Relaxed structures from a DFT study of TiF adsorbed on Si/Ti-terminated Ti5Si3(0001)

They can include metastable forms and reference structures, such as a clean host or a free molecule. Learned potentials proposed many of the starting structures, and made any amorphous part.

A slab (FSi36Ti55, net moment 5.4 μB), relaxed in rev-vdW-DF2 with the first 48 atoms held:
92
Lattice="12.894 0 0 -6.447 11.1665 0 0 0 25" pbc="T T F"
Si 6.447 0.807 6
Si 2.525 1.458 6
Si 10.369 1.458 6
Ti 0 1.858 6
Ti 4.838 2.793 6
Ti 8.056 2.793 6
Si 0 4.529 6
Si 3.922 5.18 6
Si 8.972 5.18 6
Ti 6.447 5.58 6
Ti -1.609 6.515 6
Ti 1.609 6.515 6
Si 6.447 8.251 6
Si -2.525 8.902 6
Si 2.525 8.902 6
Ti 0 9.303 6
Ti -4.838 10.237 6
Ti 4.838 10.237 6
Ti 4.298 0 7.276
Ti 8.596 0 7.276
Ti -2.149 3.722 7.276
Ti 2.149 3.722 7.276
Ti -4.298 7.444 7.276
Ti 4.298 7.444 7.276
Ti 1.609 0.929 8.552
Ti 11.285 0.929 8.552
Ti 6.447 1.864 8.552
Si 3.922 2.264 8.552
Si 8.972 2.264 8.552
Si 0 2.915 8.552
Ti 4.838 4.651 8.552
Ti 8.056 4.651 8.552
Ti 0 5.586 8.552
Si -2.525 5.987 8.552
Si 2.525 5.987 8.552
Si 6.447 6.637 8.552
Ti -1.609 8.373 8.552
Ti 1.609 8.373 8.552
Ti 6.447 9.308 8.552
Si -3.922 9.709 8.552
Si 3.922 9.709 8.552
Si 0 10.36 8.552
Ti 4.298 0 9.829
Ti 8.596 0 9.829
Ti -2.149 3.722 9.829
Ti 2.149 3.722 9.829
Ti -4.298 7.444 9.829
Ti 4.298 7.444 9.829
Si 6.441 0.761 11.104
Si 2.554 1.474 11.102
Si 10.332 1.486 11.103
Ti -0.003 1.827 11.08
Ti 4.866 2.807 11.08
Ti 8.014 2.798 11.079
Si -0.001 4.495 11.101
Si 3.893 5.198 11.102
Si 8.988 5.171 11.074
Ti 6.445 5.573 11.114
Ti -1.602 6.517 11.114
Ti 1.582 6.533 11.08
Si 6.431 8.241 11.075
Si -2.527 8.921 11.074
Si 2.567 8.92 11.102
Ti 0.016 9.264 11.079
Ti -4.843 10.243 11.113
Ti 4.862 10.271 11.08
Ti -4.298 7.444 12.36
Ti 8.596 -0.001 12.54
Ti -2.153 3.744 12.545
Ti 2.149 3.721 12.544
Ti 4.319 7.438 12.545
Ti -2.166 11.152 12.546
Ti 1.595 0.93 13.473
Ti 11.271 0.94 13.477
Ti 6.445 1.846 13.478
Ti 4.844 4.638 13.472
Ti 8.085 4.673 13.481
Ti 0.009 5.598 13.473
Ti -1.642 8.387 13.481
Ti 1.625 8.379 13.477
Ti 6.452 9.274 13.481
Si 3.946 2.274 13.667
Si 8.946 2.284 13.659
Si -0.004 2.89 13.668
Si -2.519 6.013 13.749
Si 2.505 6.002 13.666
Si 6.467 6.619 13.749
Si -3.948 9.7 13.749
Si 3.953 9.721 13.661
Si -0.005 10.327 13.66
Ti -4.298 7.445 15.043
F -4.298 7.444 16.84

A slab (FSi36Ti55, net moment 3.1 μB), relaxed in rev-vdW-DF2 with the first 48 atoms held:
92
Lattice="12.894 0 0 -6.447 11.1665 0 0 0 25" pbc="T T F"
Si 6.447 0.807 6
Si 2.525 1.458 6
Si 10.369 1.458 6
Ti 0 1.858 6
Ti 4.838 2.793 6
Ti 8.056 2.793 6
Si 0 4.529 6
Si 3.922 5.18 6
Si 8.972 5.18 6
Ti 6.447 5.58 6
Ti -1.609 6.515 6
Ti 1.609 6.515 6
Si 6.447 8.251 6
Si -2.525 8.902 6
Si 2.525 8.902 6
Ti 0 9.303 6
Ti -4.838 10.237 6
Ti 4.838 10.237 6
Ti 4.298 0 7.276
Ti 8.596 0 7.276
Ti -2.149 3.722 7.276
Ti 2.149 3.722 7.276
Ti -4.298 7.444 7.276
Ti 4.298 7.444 7.276
Ti 1.609 0.929 8.552
Ti 11.285 0.929 8.552
Ti 6.447 1.864 8.552
Si 3.922 2.264 8.552
Si 8.972 2.264 8.552
Si 0 2.915 8.552
Ti 4.838 4.651 8.552
Ti 8.056 4.651 8.552
Ti 0 5.586 8.552
Si -2.525 5.987 8.552
Si 2.525 5.987 8.552
Si 6.447 6.637 8.552
Ti -1.609 8.373 8.552
Ti 1.609 8.373 8.552
Ti 6.447 9.308 8.552
Si -3.922 9.709 8.552
Si 3.922 9.709 8.552
Si 0 10.36 8.552
Ti 4.298 0 9.829
Ti 8.596 0 9.829
Ti -2.149 3.722 9.829
Ti 2.149 3.722 9.829
Ti -4.298 7.444 9.829
Ti 4.298 7.444 9.829
Si 6.426 0.798 11.06
Si 2.562 1.471 11.102
Ti 0.014 1.823 11.078
Ti 4.851 2.819 11.076
Ti 8.023 2.821 11.06
Si -0.003 4.492 11.096
Si 3.885 5.197 11.091
Si 8.997 5.204 11.09
Ti 6.441 5.552 11.083
Ti -1.581 6.531 11.084
Ti 1.575 6.53 11.078
Si 6.448 8.218 11.088
Si -2.549 8.919 11.104
Si 2.559 8.909 11.093
Ti 0.003 9.296 11.125
Ti -4.854 10.248 11.064
Ti 4.869 10.257 11.075
Si 10.355 1.487 11.158
Ti 8.568 0.013 12.399
Ti -2.151 3.748 12.538
Ti 2.138 3.716 12.539
Ti 4.303 7.415 12.523
Ti 8.588 7.44 12.541
Ti -2.113 11.161 12.546
Ti 6.46 9.374 13.432
Ti 1.585 0.913 13.459
Ti 6.428 1.833 13.468
Ti 4.826 4.66 13.469
Ti 8.042 4.69 13.464
Ti -0.009 5.574 13.478
Ti -1.597 8.368 13.475
Ti 1.601 8.376 13.478
Si 8.89 2.319 13.577
Si 3.91 9.681 13.588
Ti 11.19 0.953 13.75
Si 3.937 2.276 13.658
Si -0.015 2.877 13.666
Si -2.502 6.015 13.686
Si 2.492 5.999 13.669
Si 6.437 6.624 13.682
Si -3.935 9.724 13.651
Si 0.021 10.35 13.807
Ti 8.727 0.065 14.911
F 10.437 0.834 15.628
